Relaxed structures: Ti3MoRh2

In Ti3MoRh2, one Rh atom in 12 (next to 8 Ti) was replaced by Ru or Ag. All runs used one cell of 36 atoms, in which the atoms and the lattice relaxed.

Ti3MoRh2 (P-3m1), relaxed in HSE06:
{"group": "P-3m1", "cell": {"a": 4.372, "c": 10.671}, "sites": [["Mo", "2d", "1/3", "2/3", 0.8288], ["Rh", "1a", 0, 0, 0], ["Rh", "1b", 0, 0, 0.5], ["Rh", "2d", "1/3", "2/3", 0.3405], ["Ti", "2c", 0, 0, 0.2464], ["Ti", "2d", "1/3", "2/3", 0.0828], ["Ti", "2d", "1/3", "2/3", 0.5876]]}

Ti3MoRh2 (P-3m1), relaxed in HSEsol:
{"group": "P-3m1", "cell": {"a": 4.338, "c": 10.591}, "sites": [["Mo", "2d", "1/3", "2/3", 0.8288], ["Rh", "1a", 0, 0, 0], ["Rh", "1b", 0, 0, 0.5], ["Rh", "2d", "1/3", "2/3", 0.3406], ["Ti", "2c", 0, 0, 0.2464], ["Ti", "2d", "1/3", "2/3", 0.0828], ["Ti", "2d", "1/3", "2/3", 0.5875]]}

Ru substituting for Rh (next to 8 Ti) in Ti3MoRh2 (P-3m1), 1 in 12, relaxed in r2SCAN:
{"group": "P-31m", "cell": {"a": 7.599, "c": 10.712}, "sites": [["Mo", "6k", 0, 0.3345, 0.8285], ["Rh", "1b", 0, 0, 0.5], ["Rh", "2c", "1/3", "2/3", 0], ["Rh", "2d", "1/3", "2/3", 0.5], ["Rh", "6k", 0, 0.3331, 0.3403], ["Ru", "1a", 0, 0, 0], ["Ti", "2e", 0, 0, 0.2452], ["Ti", "4h", "1/3", "2/3", 0.2468], ["Ti", "6k", 0, 0.3308, 0.0825], ["Ti", "6k", 0, 0.333, 0.5872]]}

Ru substituting for Rh (next to 8 Ti) in Ti3MoRh2 (P-3m1), 1 in 12, relaxed in PBEsol:
{"group": "P-31m", "cell": {"a": 7.544, "c": 10.635}, "sites": [["Mo", "6k", 0, 0.3344, 0.8289], ["Rh", "1b", 0, 0, 0.5], ["Rh", "2c", "1/3", "2/3", 0], ["Rh", "2d", "1/3", "2/3", 0.5], ["Rh", "6k", 0, 0.3331, 0.3398], ["Ru", "1a", 0, 0, 0], ["Ti", "2e", 0, 0, 0.2452], ["Ti", "4h", "1/3", "2/3", 0.2467], ["Ti", "6k", 0, 0.3309, 0.0826], ["Ti", "6k", 0, 0.333, 0.5873]]}

Ru substituting for Rh (next to 8 Ti) in Ti3MoRh2 (P-3m1), 1 in 12, relaxed in HSE06:
{"group": "P-31m", "cell": {"a": 7.572, "c": 10.679}, "sites": [["Mo", "6k", 0, 0.3345, 0.8281], ["Rh", "1b", 0, 0, 0.5], ["Rh", "2c", "1/3", "2/3", 0], ["Rh", "2d", "1/3", "2/3", 0.5], ["Rh", "6k", 0, 0.3331, 0.341], ["Ru", "1a", 0, 0, 0], ["Ti", "2e", 0, 0, 0.2448], ["Ti", "4h", "1/3", "2/3", 0.2463], ["Ti", "6k", 0, 0.3306, 0.0822], ["Ti", "6k", 0, 0.333, 0.5876]]}

Ag substituting for Rh (next to 8 Ti) in Ti3MoRh2 (P-3m1), 1 in 12, relaxed in r2SCAN:
{"group": "P-31m", "cell": {"a": 7.616, "c": 10.747}, "sites": [["Ag", "1a", 0, 0, 0], ["Mo", "6k", 0, 0.3314, 0.829], ["Rh", "1b", 0, 0, 0.5], ["Rh", "2c", "1/3", "2/3", 0], ["Rh", "2d", "1/3", "2/3", 0.5], ["Rh", "6k", 0, 0.3345, 0.3405], ["Ti", "2e", 0, 0, 0.253], ["Ti", "4h", "1/3", "2/3", 0.2477], ["Ti", "6k", 0, 0.3341, 0.5866], ["Ti", "6k", 0, 0.3405, 0.0853]]}

Ag substituting for Rh (next to 8 Ti) in Ti3MoRh2 (P-3m1), 1 in 12, relaxed in PBEsol:
{"group": "P-31m", "cell": {"a": 7.562, "c": 10.667}, "sites": [["Ag", "1a", 0, 0, 0], ["Mo", "6k", 0, 0.3315, 0.8293], ["Rh", "1b", 0, 0, 0.5], ["Rh", "2c", "1/3", "2/3", 0], ["Rh", "2d", "1/3", "2/3", 0.5], ["Rh", "6k", 0, 0.3343, 0.34], ["Ti", "2e", 0, 0, 0.2528], ["Ti", "4h", "1/3", "2/3", 0.2476], ["Ti", "6k", 0, 0.3341, 0.5867], ["Ti", "6k", 0, 0.3404, 0.0853]]}

Ag substituting for Rh (next to 8 Ti) in Ti3MoRh2 (P-3m1), 1 in 12, relaxed in HSE06:
{"group": "P-31m", "cell": {"a": 7.587, "c": 10.72}, "sites": [["Ag", "1a", 0, 0, 0], ["Mo", "6k", 0, 0.3317, 0.8284], ["Rh", "1b", 0, 0, 0.5], ["Rh", "2c", "1/3", "2/3", 0], ["Rh", "2d", "1/3", "2/3", 0.5], ["Rh", "6k", 0, 0.3345, 0.3415], ["Ti", "2e", 0, 0, 0.2525], ["Ti", "4h", "1/3", "2/3", 0.2472], ["Ti", "6k", 0, 0.3342, 0.5872], ["Ti", "6k", 0, 0.3407, 0.0849]]}

Ag substituting for Rh (next to 8 Ti) in Ti3MoRh2 (P-3m1), 1 in 12, relaxed in HSEsol:
{"group": "P-31m", "cell": {"a": 7.526, "c": 10.637}, "sites": [["Ag", "1a", 0, 0, 0], ["Mo", "6k", 0, 0.3314, 0.8285], ["Rh", "1b", 0, 0, 0.5], ["Rh", "2c", "1/3", "2/3", 0], ["Rh", "2d", "1/3", "2/3", 0.5], ["Rh", "6k", 0, 0.3345, 0.3415], ["Ti", "2e", 0, 0, 0.2524], ["Ti", "4h", "1/3", "2/3", 0.2472], ["Ti", "6k", 0, 0.3342, 0.5871], ["Ti", "6k", 0, 0.3408, 0.0849]]}
